Relaxed crystal structures

Li2B2O5 (Cmcm), relaxed in PBE:
{"group": "Cmcm", "cell": {"a": 12.551, "b": 5.32, "c": 5.492}, "sites": [["Li", "8e", 0.2315, 0, 0], ["B", "8g", 0.0883, 0.3299, 0.25], ["O", "4c", 0, 0.1737, 0.25], ["O", "8g", 0.0589, 0.589, 0.25], ["O", "8g", 0.192, 0.267, 0.25]]}

Hg2B2O5 (P-1), relaxed in r2SCAN:
{"group": "P-1", "cell": {"a": 3.682, "b": 6.593, "c": 10.562, "alpha": 107.45, "beta": 87.43, "gamma": 88.69}, "sites": [["Hg", "2i", 0.6853, 0.1873, 0.3877], ["Hg", "2i", 0.1211, 0.3276, 0.0866], ["B", "2i", 0.4271, 0.637, 0.3253], ["B", "2i", 0.1324, 0.8562, 0.1884], ["O", "2i", 0.2272, 0.7252, 0.0638], ["O", "2i", -0.0752, 0.0378, 0.2068], ["O", "2i", 0.4511, 0.434, 0.2406], ["O", "2i", 0.2549, 0.8096, 0.2992], ["O", "2i", 0.5993, 0.6719, 0.4414]]}

Be2B2O5 (C2/c), relaxed in PBE:
{"group": "C2/c", "cell": {"a": 13.488, "b": 4.45, "c": 7.749, "beta": 129.29}, "sites": [["Be", "8f", 0.2468, 0.3359, 0.1357], ["B", "8f", 0.3878, 0.667, 0.0669], ["O", "8f", 0.3457, 0.3901, 0.0743], ["O", "8f", 0.3125, 0.8363, 0.8715], ["O", "4e", 0.5, 0.7902, 0.25]]}

Be2B2O5 (C2/c), relaxed in r2SCAN:
{"group": "C2/c", "cell": {"a": 12.701, "b": 4.452, "c": 7.615, "beta": 127.82}, "sites": [["Be", "8f", 0.2464, 0.3345, 0.1365], ["B", "8f", 0.3895, 0.6704, 0.0644], ["O", "8f", 0.349, 0.3892, 0.0694], ["O", "8f", 0.3135, 0.8365, 0.8703], ["O", "4e", 0.5, 0.7999, 0.25]]}

Be2B2O5 (C2/c), relaxed in r2SCAN:
{"group": "C2/c", "cell": {"a": 12.491, "b": 4.523, "c": 5.558, "beta": 109.56}, "sites": [["Be", "8f", 0.3167, 0.0949, 0.316], ["B", "8f", 0.3964, 0.6169, 0.2112], ["O", "8f", 0.3734, 0.9078, 0.1383], ["O", "8f", 0.3117, 0.4482, 0.2487], ["O", "4e", 0.5, 0.4877, 0.25]]}

Zn2B2O5 (C2/c), relaxed in r2SCAN:
{"group": "C2/c", "cell": {"a": 13.043, "b": 5.171, "c": 6.332, "beta": 107.57}, "sites": [["Zn", "8f", 0.3292, 0.0991, 0.3212], ["B", "8f", 0.4005, 0.6077, 0.2089], ["O", "8f", 0.3845, 0.8628, 0.1459], ["O", "8f", 0.3177, 0.4583, 0.2284], ["O", "4e", 0.5, 0.4902, 0.25]]}

Be2B2O5 (I-42m), relaxed in r2SCAN:
{"group": "I-42m", "cell": {"a": 3.838, "c": 11.897}, "sites": [["Be", "4d", 0, 0.5, 0.25], ["B", "4e", 0, 0, 0.1125], ["O", "2a", 0, 0, 0], ["O", "8i", 0.2168, 0.2168, 0.1733]]}
